Relaxed crystal structures

BeZr2O2N2 (P21212), relaxed in r2SCAN:
{"group": "P2_12_12", "cell": {"a": 5.039, "b": 4.957, "c": 6.665}, "sites": [["Zr", "2b", 0, 0.5, 0.9139], ["Zr", "2b", 0, 0.5, 0.3823], ["Be", "2a", 0, 0, 0.7409], ["O", "4c", 0.1479, 0.2473, 0.6177], ["N", "4c", 0.2634, 0.8453, 0.8588]]}

Y2BeO4 (Pnma), relaxed in r2SCAN:
{"group": "Pbnm", "cell": {"a": 4.88, "b": 11.031, "c": 6.609}, "sites": [["Y", "4a", 0, 0, 0], ["Y", "4c", 0.9883, 0.2777, 0.25], ["Be", "4c", 0.426, 0.0964, 0.25], ["O", "4c", 0.7544, 0.0911, 0.25], ["O", "4c", 0.2183, 0.4512, 0.25], ["O", "8d", 0.2769, 0.1633, 0.047]]}

LaYBeO4 (P21/c), relaxed in r2SCAN:
{"group": "P2_1/c", "cell": {"a": 5.459, "b": 6.62, "c": 10.265, "beta": 118.42}, "sites": [["Y", "4e", 0.0328, 0.0019, 0.3128], ["La", "4e", 0.3377, 0.6428, 0.5899], ["Be", "4e", 0.3351, 0.2183, 0.5807], ["O", "4e", 0.1612, 0.1742, 0.1559], ["O", "4e", 0.2096, 0.1761, 0.9157], ["O", "4e", 0.2796, 0.5182, 0.071], ["O", "4e", 0.3319, 0.7705, 0.8284]]}

LaY3Be2O8 (P21), relaxed in r2SCAN:
{"group": "P2_1", "cell": {"a": 5.418, "b": 6.577, "c": 10.099, "beta": 117.56}, "sites": [["Y", "2a", 0.0281, 0.004, 0.0602], ["Y", "2a", 0.9697, 0.9966, 0.4351], ["La", "2a", 0.3339, 0.6403, 0.3365], ["Y", "2a", 0.6925, 0.3544, 0.1757], ["Be", "2a", 0.3481, 0.2173, 0.3268], ["Be", "2a", 0.6613, 0.7835, 0.1638], ["O", "2a", 0.1373, 0.1533, 0.8891], ["O", "2a", 0.8592, 0.8278, 0.6121], ["O", "2a", 0.2297, 0.1739, 0.6674], ["O", "2a", 0.7405, 0.8243, 0.8382], ["O", "2a", 0.2648, 0.5222, 0.8182], ["O", "2a", 0.7107, 0.4829, 0.6788], ["O", "2a", 0.3231, 0.7678, 0.5746], ["O", "2a", 0.6723, 0.2498, 0.9402]]}

LaY3Be2O8 (P-1), relaxed in r2SCAN:
{"group": "P-1", "cell": {"a": 5.42, "b": 6.573, "c": 10.098, "alpha": 89.48, "beta": 117.49, "gamma": 89.42}, "sites": [["Y", "2i", 0.0326, 0.0009, 0.311], ["Y", "2i", 0.9741, 0.5087, 0.1858], ["La", "2i", 0.3294, 0.6379, 0.5903], ["Y", "2i", 0.689, 0.1468, 0.931], ["Be", "2i", 0.3377, 0.2114, 0.5849], ["Be", "2i", 0.6513, 0.7222, 0.9211], ["O", "2i", 0.1478, 0.1528, 0.1353], ["O", "2i", 0.8693, 0.6731, 0.3575], ["O", "2i", 0.2591, 0.1689, 0.9164], ["O", "2i", 0.7701, 0.6789, 0.586], ["O", "2i", 0.2769, 0.5175, 0.0699], ["O", "2i", 0.7244, 0.0222, 0.4305], ["O", "2i", 0.3168, 0.758, 0.8259], ["O", "2i", 0.6666, 0.2574, 0.6912]]}

YBeScO4 (Pnma), relaxed in r2SCAN:
{"group": "Pbnm", "cell": {"a": 4.765, "b": 10.808, "c": 6.329}, "sites": [["Sc", "4a", 0, 0, 0], ["Y", "4c", 0.9775, 0.277, 0.25], ["Be", "4c", 0.4163, 0.0864, 0.25], ["O", "4c", 0.7525, 0.0807, 0.25], ["O", "4c", 0.2474, 0.4444, 0.25], ["O", "8d", 0.2628, 0.1546, 0.0418]]}

YBeScO4 (Pnma), relaxed in r2SCAN:
{"group": "Pnma", "cell": {"a": 10.046, "b": 3.378, "c": 9.915}, "sites": [["Y", "4c", 0.1218, 0.25, 0.5942], ["Sc", "4c", 0.0953, 0.25, 0.1983], ["Be", "4c", 0.1804, 0.25, 0.8825], ["O", "4c", 0.032, 0.25, 0.8376], ["O", "4c", 0.2778, 0.25, 0.7598], ["O", "4c", 0.2294, 0.25, 0.0294], ["O", "4c", 0.0194, 0.25, 0.3883]]}

YBeScO4 (Pnma), relaxed in r2SCAN:
{"group": "Pnma", "cell": {"a": 10.157, "b": 3.382, "c": 9.6}, "sites": [["Sc", "4c", 0.1125, 0.25, 0.5709], ["Y", "4c", 0.0939, 0.25, 0.1551], ["Be", "4c", 0.1957, 0.25, 0.8657], ["O", "4c", 0.0448, 0.25, 0.8822], ["O", "4c", 0.2638, 0.25, 0.724], ["O", "4c", 0.2704, 0.25, 0.0031], ["O", "4c", 0.0101, 0.25, 0.3795]]}
